Relaxed structures: P63/mmc Nb2AlC(0001) on Pm-3m ScF3(110)

11 cells of Nb2AlC(0001) on 4 of ScF3(110), with [5-4-10] along [001]; the film is strained by +3.6% and −2.8% in the plane and −0.2% along its normal. The learned potential PET-MAD placed the film on the substrate, for up to three pairs of terminations. DFT then relaxed up to 6 Å on each side of the interface, with the rest of the substrate held and the rest of the film rigid, and the same atoms of each slab alone.

The interface (22 Al, 22 C, 84 F, 44 Nb and 28 Sc atoms), relaxed in r2SCAN+rVV10:
200
Lattice="8.0631 0 0 0 11.403 0 0 0 46.08" pbc="T T F"
F 0 0.717 6.52
F 4.031 0.717 6.52
F 0 6.419 6.52
F 4.031 6.419 6.52
Sc 0.005 0.013 8.208
Sc 4.037 0.013 8.208
F 2.02 5.467 8.238
F 6.052 5.467 8.238
Sc 0.005 5.714 8.208
Sc 4.037 5.714 8.208
F 2.02 11.169 8.238
F 6.052 11.169 8.238
F -0.001 4.084 9.439
F 4.031 4.084 9.439
F -0.001 9.786 9.439
F 4.031 9.786 9.439
F 0.001 1.382 9.613
F 4.033 1.382 9.613
F 0.001 7.084 9.613
F 4.033 7.084 9.613
Sc 0.003 2.854 10.999
F 2.018 2.85 11.025
Sc 4.035 2.854 10.999
F 6.05 2.85 11.025
Sc 0.003 8.555 10.999
F 2.018 8.552 11.025
Sc 4.035 8.555 10.999
F 6.05 8.552 11.025
F 0 1.425 12.416
F 4.032 1.425 12.416
F 0 4.276 12.416
F 4.032 4.276 12.416
F 0 7.127 12.416
F 4.032 7.127 12.416
F 0 9.978 12.416
F 4.032 9.978 12.416
Sc 0 0 13.841
F 2.016 0 13.841
Sc 4.032 0 13.841
F 6.047 0 13.841
Sc 0 5.702 13.841
F 2.016 5.702 13.841
Sc 4.032 5.702 13.841
F 6.047 5.702 13.841
F 0 1.425 15.266
F 4.032 1.425 15.266
F 0 4.276 15.266
F 4.032 4.276 15.266
F 0 7.127 15.266
F 4.032 7.127 15.266
F 0 9.978 15.266
F 4.032 9.978 15.266
Sc 0 2.851 16.692
F 2.016 2.851 16.692
Sc 4.032 2.851 16.692
F 6.047 2.851 16.692
Sc 0 8.552 16.692
F 2.016 8.552 16.692
Sc 4.032 8.552 16.692
F 6.047 8.552 16.692
F 0 1.425 18.117
F 4.032 1.425 18.117
F 0 4.276 18.117
F 4.032 4.276 18.117
F 0 7.127 18.117
F 4.032 7.127 18.117
F 0 9.978 18.117
F 4.032 9.978 18.117
Sc 0 0 19.543
F 2.016 0 19.543
Sc 4.032 0 19.543
F 6.047 0 19.543
Sc 0 5.702 19.543
F 2.016 5.702 19.543
Sc 4.032 5.702 19.543
F 6.047 5.702 19.543
F 0 1.425 20.968
F 4.032 1.425 20.968
F 0 4.276 20.968
F 4.032 4.276 20.968
F 0 7.127 20.968
F 4.032 7.127 20.968
F 0 9.978 20.968
F 4.032 9.978 20.968
F 6.042 2.972 22.138
F 6.101 8.668 22.315
Sc 4.053 2.824 22.386
Sc 8.021 2.831 22.366
Sc 0.034 8.538 22.389
Sc 4.098 8.559 22.416
F 1.991 2.833 22.503
F 2.061 8.52 22.494
F 4.572 1.213 23.462
F 7.898 1.265 23.615
F 4.271 6.974 23.647
F 7.798 7.008 23.674
F 4.004 4.121 23.913
F 7.588 3.963 24.014
F 0.145 9.817 23.997
F 4.286 9.858 23.98
F 2.35 0.351 24.554
F 1.675 5.349 24.614
Sc 0.451 0.06 25.077
Sc 7.761 5.589 25.099
Sc 3.605 5.721 25.093
Sc 4.326 0.131 25.157
F 6.495 0.134 25.616
F 5.666 5.495 25.556
F 4.7 2.025 25.806
F 2.859 7.459 25.785
F 0.519 1.91 26.184
F 7.477 7.367 26.265
Nb 4.484 2.069 27.848
Nb 1.587 0.977 27.925
Nb 7.51 3.126 27.919
Nb 5.301 5.175 27.866
Nb 3.062 7.285 27.889
Nb 5.995 8.274 27.926
Nb 6.678 11.305 27.851
Nb 2.337 4.197 27.974
Nb 0.124 6.213 28.009
Nb 0.866 9.377 27.974
Nb 3.757 10.366 28.016
C 6.244 1.711 29.023
C 3.321 0.718 29.147
C 1.121 2.762 29.114
C 4.075 3.813 29.101
C 4.785 6.896 29.102
C 7.708 7.981 29.148
C 5.524 10.014 29.133
C 0.355 11.059 29.148
C 6.991 4.832 29.152
C 1.867 5.898 29.157
C 2.562 8.957 29.175
Nb 5.778 3.447 30.346
Nb 5.056 0.374 30.36
Nb 7.955 1.386 30.363
Nb 2.833 2.435 30.375
Nb 0.642 4.485 30.409
Nb 3.594 5.535 30.367
Nb 6.497 6.561 30.394
Nb 1.371 7.607 30.406
Nb 4.309 8.63 30.391
Nb 7.225 9.685 30.398
Nb 2.099 10.72 30.412
Al 6.801 0.017 32.62
Al 1.67 1.053 32.62
Al 4.602 2.09 32.62
Al 7.534 3.126 32.62
Al 2.403 4.163 32.62
Al 5.335 5.2 32.62
Al 0.204 6.236 32.62
Al 3.136 7.273 32.62
Al 6.068 8.31 32.62
Al 0.937 9.346 32.62
Al 3.869 10.383 32.62
Nb 5.074 0.354 34.849
Nb 8.006 1.391 34.849
Nb 2.875 2.427 34.849
Nb 5.807 3.464 34.849
Nb 0.676 4.5 34.849
Nb 3.608 5.537 34.849
Nb 6.54 6.574 34.849
Nb 1.409 7.61 34.849
Nb 4.341 8.647 34.849
Nb 7.273 9.684 34.849
Nb 2.142 10.72 34.849
C 3.349 0.699 36.096
C 6.281 1.736 36.096
C 1.15 2.772 36.096
C 4.082 3.809 36.096
C 7.014 4.846 36.096
C 1.883 5.882 36.096
C 4.815 6.919 36.096
C 7.747 7.956 36.096
C 2.616 8.992 36.096
C 5.548 10.029 36.096
C 0.417 11.066 36.096
Nb 6.759 0.007 37.329
Nb 1.628 1.044 37.329
Nb 4.56 2.081 37.329
Nb 7.492 3.117 37.329
Nb 2.361 4.154 37.329
Nb 5.293 5.191 37.329
Nb 0.162 6.227 37.329
Nb 3.094 7.264 37.329
Nb 6.026 8.3 37.329
Nb 0.894 9.337 37.329
Nb 3.827 10.374 37.329
Al 5.033 0.338 39.541
Al 7.965 1.375 39.541
Al 2.834 2.411 39.541
Al 5.766 3.448 39.541
Al 0.635 4.484 39.541
Al 3.567 5.521 39.541
Al 6.499 6.558 39.541
Al 1.368 7.594 39.541
Al 4.3 8.631 39.541
Al 7.232 9.668 39.541
Al 2.101 10.704 39.541

The strained slab of P63/mmc Nb2AlC(0001) alone (22 Al, 22 C and 44 Nb atoms), relaxed in r2SCAN+rVV10:
88
Lattice="8.0631 0 0 0 11.403 0 0 0 25.6" pbc="T T F"
Nb 1.62 1.01 6.991
Nb 4.552 2.047 6.991
Nb 7.484 3.083 6.991
Nb 2.353 4.12 6.991
Nb 5.285 5.156 6.991
Nb 0.154 6.193 6.991
Nb 3.086 7.23 6.991
Nb 6.018 8.266 6.991
Nb 0.887 9.303 6.991
Nb 3.819 10.34 6.991
Nb 6.751 11.376 6.991
C 3.335 0.674 8.166
C 6.267 1.71 8.166
C 1.136 2.747 8.166
C 4.068 3.784 8.166
C 7 4.82 8.166
C 1.869 5.857 8.166
C 4.801 6.893 8.166
C 7.733 7.93 8.166
C 2.602 8.967 8.166
C 5.534 10.003 8.166
C 0.403 11.04 8.166
Nb 5.048 0.339 9.423
Nb 7.98 1.375 9.423
Nb 2.849 2.412 9.423
Nb 5.781 3.448 9.423
Nb 0.65 4.485 9.423
Nb 3.582 5.522 9.423
Nb 6.514 6.558 9.423
Nb 1.383 7.595 9.423
Nb 4.315 8.632 9.423
Nb 7.247 9.668 9.423
Nb 2.116 10.705 9.423
Al 6.813 -0.001 11.663
Al 1.682 1.036 11.663
Al 4.614 2.072 11.663
Al 7.546 3.109 11.663
Al 2.415 4.146 11.663
Al 5.347 5.182 11.663
Al 0.216 6.219 11.663
Al 3.148 7.255 11.663
Al 6.08 8.292 11.663
Al 0.949 9.329 11.663
Al 3.881 10.365 11.663
Nb 5.085 0.337 13.892
Nb 8.017 1.373 13.892
Nb 2.886 2.41 13.892
Nb 5.818 3.446 13.892
Nb 0.687 4.483 13.892
Nb 3.619 5.52 13.892
Nb 6.551 6.556 13.892
Nb 1.42 7.593 13.892
Nb 4.352 8.63 13.892
Nb 7.284 9.666 13.892
Nb 2.153 10.703 13.892
C 3.36 0.682 15.139
C 6.292 1.718 15.139
C 1.161 2.755 15.139
C 4.093 3.792 15.139
C 7.025 4.828 15.139
C 1.894 5.865 15.139
C 4.826 6.902 15.139
C 7.758 7.938 15.139
C 2.627 8.975 15.139
C 5.559 10.011 15.139
C 0.428 11.048 15.139
Nb 1.639 1.026 16.372
Nb 4.571 2.063 16.372
Nb 7.503 3.1 16.372
Nb 2.372 4.136 16.372
Nb 5.304 5.173 16.372
Nb 0.173 6.21 16.372
Nb 3.105 7.246 16.372
Nb 6.037 8.283 16.372
Nb 0.906 9.32 16.372
Nb 3.838 10.356 16.372
Nb 6.77 11.393 16.372
Al 5.044 0.32 18.584
Al 7.976 1.357 18.584
Al 2.845 2.394 18.584
Al 5.777 3.43 18.584
Al 0.646 4.467 18.584
Al 3.578 5.504 18.584
Al 6.51 6.54 18.584
Al 1.379 7.577 18.584
Al 4.311 8.614 18.584
Al 7.243 9.65 18.584
Al 2.112 10.687 18.584

The interface (22 Al, 22 C, 84 F, 44 Nb and 28 Sc atoms), relaxed in r2SCAN+rVV10:
200
Lattice="8.0631 0 0 0 11.403 0 0 0 46.08" pbc="T T F"
F 0 0.717 6.529
F 4.031 0.717 6.529
F 0 6.419 6.529
F 4.031 6.419 6.529
Sc 0.005 0.013 8.216
Sc 4.037 0.013 8.216
F 2.02 5.467 8.246
F 6.052 5.467 8.246
Sc 0.005 5.714 8.216
Sc 4.037 5.714 8.216
F 2.02 11.169 8.246
F 6.052 11.169 8.246
F -0.001 4.084 9.447
F 4.031 4.084 9.447
F -0.001 9.786 9.447
F 4.031 9.786 9.447
F 0.001 1.382 9.621
F 4.033 1.382 9.621
F 0.001 7.084 9.621
F 4.033 7.084 9.621
Sc 0.003 2.854 11.008
F 2.018 2.85 11.033
Sc 4.035 2.854 11.008
F 6.05 2.85 11.033
Sc 0.003 8.555 11.008
F 2.018 8.552 11.033
Sc 4.035 8.555 11.008
F 6.05 8.552 11.033
F 0 1.425 12.424
F 4.032 1.425 12.424
F 0 4.276 12.424
F 4.032 4.276 12.424
F 0 7.127 12.424
F 4.032 7.127 12.424
F 0 9.978 12.424
F 4.032 9.978 12.424
Sc 0 0 13.849
F 2.016 0 13.849
Sc 4.032 0 13.849
F 6.047 0 13.849
Sc 0 5.702 13.849
F 2.016 5.702 13.849
Sc 4.032 5.702 13.849
F 6.047 5.702 13.849
F 0 1.425 15.275
F 4.032 1.425 15.275
F 0 4.276 15.275
F 4.032 4.276 15.275
F 0 7.127 15.275
F 4.032 7.127 15.275
F 0 9.978 15.275
F 4.032 9.978 15.275
Sc 0 2.851 16.7
F 2.016 2.851 16.7
Sc 4.032 2.851 16.7
F 6.047 2.851 16.7
Sc 0 8.552 16.7
F 2.016 8.552 16.7
Sc 4.032 8.552 16.7
F 6.047 8.552 16.7
F 0 1.425 18.125
F 4.032 1.425 18.125
F 0 4.276 18.125
F 4.032 4.276 18.125
F 0 7.127 18.125
F 4.032 7.127 18.125
F 0 9.978 18.125
F 4.032 9.978 18.125
Sc 0 0 19.551
F 2.016 0 19.551
Sc 4.032 0 19.551
F 6.047 0 19.551
Sc 0 5.702 19.551
F 2.016 5.702 19.551
Sc 4.032 5.702 19.551
F 6.047 5.702 19.551
F 0 1.425 20.976
F 4.032 1.425 20.976
F 0 4.276 20.976
F 4.032 4.276 20.976
F 0 7.127 20.976
F 4.032 7.127 20.976
F 0 9.978 20.976
F 4.032 9.978 20.976
F 1.986 8.532 22.329
F 2.026 2.761 22.353
Sc 4.041 2.824 22.404
Sc 0.016 2.877 22.405
F 6.052 3.004 22.41
Sc 4.006 8.505 22.365
F 6.019 8.616 22.395
Sc 8.039 8.568 22.395
F 4.053 1.254 23.679
F 4.103 6.995 23.698
F 0.009 7.084 23.72
F 7.784 1.448 23.766
F 0.363 4.206 23.923
F 3.756 9.695 23.937
F 7.975 9.902 23.931
F 3.938 4.092 23.982
F 1.76 0.194 24.916
F 6.246 5.365 24.858
F 5.78 11.066 25.142
Sc 3.724 11.251 25.103
Sc 7.765 0.053 25.185
Sc 4.277 5.648 25.183
Sc 0.163 5.755 25.197
F 2.202 5.894 25.321
F 5.136 7.248 26.252
F 0.148 7.658 26.306
F 3.948 1.384 26.389
F 7.054 1.756 26.35
Al 3.151 9.556 27.921
Al 4.524 4.243 27.983
Al 7.605 5.026 28.043
Al 5.185 7.162 28.02
Al 0.183 8.18 28.012
Al 0.718 11.079 28.01
Al 3.806 1.092 28.123
Al 6.817 2.065 28.083
Al 1.587 3.17 28.145
Al 2.359 5.961 28.105
Al 6.144 10.276 28.091
Nb 2.034 1.303 30.196
Nb 4.989 2.4 30.208
Nb 5.735 5.478 30.233
Nb 0.605 6.49 30.241
Nb 3.515 7.55 30.17
Nb 6.458 8.563 30.191
Nb 1.333 9.602 30.238
Nb 7.181 0.29 30.274
Nb 7.925 3.39 30.287
Nb 2.796 4.415 30.312
Nb 4.275 10.668 30.253
C 5.457 0.643 31.483
C 0.335 1.652 31.499
C 3.258 2.668 31.489
C 6.185 3.74 31.496
C 1.067 4.768 31.522
C 4.005 5.829 31.478
C 6.932 6.844 31.473
C 1.802 7.867 31.47
C 4.734 8.908 31.45
C 7.659 9.941 31.476
C 2.529 10.984 31.47
Nb 3.732 0.954 32.722
Nb 6.658 1.994 32.731
Nb 1.54 3.015 32.745
Nb 4.47 4.074 32.737
Nb 7.398 5.112 32.738
Nb 2.274 6.148 32.738
Nb 5.198 7.186 32.714
Nb 0.069 8.212 32.718
Nb 3.006 9.239 32.714
Nb 5.934 10.28 32.721
Nb 0.813 11.317 32.728
Al 7.108 0.257 34.959
Al 1.977 1.294 34.959
Al 4.909 2.33 34.959
Al 7.841 3.367 34.959
Al 2.71 4.404 34.959
Al 5.642 5.44 34.959
Al 0.511 6.477 34.959
Al 3.443 7.513 34.959
Al 6.375 8.55 34.959
Al 1.244 9.587 34.959
Al 4.176 10.623 34.959
Nb 3.709 0.955 37.194
Nb 6.641 1.992 37.194
Nb 1.51 3.029 37.194
Nb 4.442 4.065 37.194
Nb 7.375 5.102 37.194
Nb 2.244 6.139 37.194
Nb 5.176 7.175 37.194
Nb 0.044 8.212 37.194
Nb 2.976 9.249 37.194
Nb 5.909 10.285 37.194
Nb 0.777 11.322 37.194
C 5.436 0.616 38.439
C 0.305 1.653 38.439
C 3.237 2.689 38.439
C 6.169 3.726 38.439
C 1.038 4.763 38.439
C 3.97 5.799 38.439
C 6.902 6.836 38.439
C 1.771 7.872 38.439
C 4.703 8.909 38.439
C 7.635 9.946 38.439
C 2.504 10.982 38.439
Nb 7.162 0.275 39.607
Nb 2.031 1.311 39.607
Nb 4.963 2.348 39.607
Nb 7.895 3.385 39.607
Nb 2.764 4.421 39.607
Nb 5.696 5.458 39.607
Nb 0.565 6.494 39.607
Nb 3.497 7.531 39.607
Nb 6.429 8.568 39.607
Nb 1.298 9.604 39.607
Nb 4.23 10.641 39.607

The strained slab of P63/mmc Nb2AlC(0001) alone (22 Al, 22 C and 44 Nb atoms), relaxed in r2SCAN+rVV10:
88
Lattice="8.0631 0 0 0 11.403 0 0 0 25.6" pbc="T T F"
Al 3.798 0.954 7.005
Al 6.731 1.991 7.005
Al 1.6 3.027 7.005
Al 4.532 4.064 7.005
Al 7.464 5.1 7.004
Al 2.333 6.137 7.005
Al 5.265 7.173 7.004
Al 0.134 8.21 7.005
Al 3.066 9.246 7.005
Al 5.998 10.283 7.005
Al 0.867 11.319 7.005
Nb 7.194 0.265 9.219
Nb 2.063 1.302 9.22
Nb 4.995 2.339 9.22
Nb 7.927 3.375 9.22
Nb 2.796 4.412 9.22
Nb 5.728 5.449 9.22
Nb 0.597 6.485 9.219
Nb 3.529 7.522 9.22
Nb 6.461 8.558 9.22
Nb 1.33 9.595 9.22
Nb 4.262 10.632 9.219
C 5.456 0.597 10.465
C 0.325 1.634 10.465
C 3.257 2.671 10.465
C 6.189 3.707 10.465
C 1.058 4.744 10.465
C 3.99 5.78 10.465
C 6.922 6.817 10.465
C 1.791 7.854 10.465
C 4.723 8.89 10.465
C 7.655 9.927 10.465
C 2.524 10.964 10.465
Nb 3.726 0.931 11.712
Nb 6.658 1.968 11.712
Nb 1.527 3.004 11.712
Nb 4.459 4.041 11.712
Nb 7.391 5.077 11.712
Nb 2.26 6.114 11.712
Nb 5.192 7.151 11.712
Nb 0.061 8.187 11.712
Nb 2.993 9.224 11.712
Nb 5.925 10.261 11.712
Nb 0.794 11.297 11.712
Al 7.116 0.237 13.937
Al 1.985 1.274 13.937
Al 4.917 2.311 13.937
Al 7.849 3.347 13.937
Al 2.718 4.384 13.937
Al 5.65 5.42 13.937
Al 0.519 6.457 13.937
Al 3.451 7.494 13.937
Al 6.383 8.53 13.937
Al 1.252 9.567 13.937
Al 4.184 10.604 13.937
Nb 3.718 0.936 16.172
Nb 6.65 1.972 16.172
Nb 1.519 3.009 16.172
Nb 4.451 4.046 16.172
Nb 7.383 5.082 16.172
Nb 2.252 6.119 16.172
Nb 5.184 7.156 16.172
Nb 0.053 8.192 16.172
Nb 2.985 9.229 16.172
Nb 5.917 10.265 16.172
Nb 0.786 11.302 16.172
C 5.444 0.596 17.418
C 0.313 1.633 17.418
C 3.245 2.67 17.418
C 6.177 3.706 17.418
C 1.046 4.743 17.418
C 3.978 5.779 17.418
C 6.91 6.816 17.418
C 1.779 7.853 17.418
C 4.711 8.889 17.418
C 7.643 9.926 17.418
C 2.512 10.963 17.418
Nb 7.17 0.255 18.586
Nb 2.039 1.292 18.586
Nb 4.971 2.328 18.586
Nb 7.903 3.365 18.586
Nb 2.772 4.401 18.586
Nb 5.704 5.438 18.586
Nb 0.573 6.475 18.586
Nb 3.505 7.511 18.586
Nb 6.437 8.548 18.586
Nb 1.306 9.585 18.586
Nb 4.238 10.621 18.586
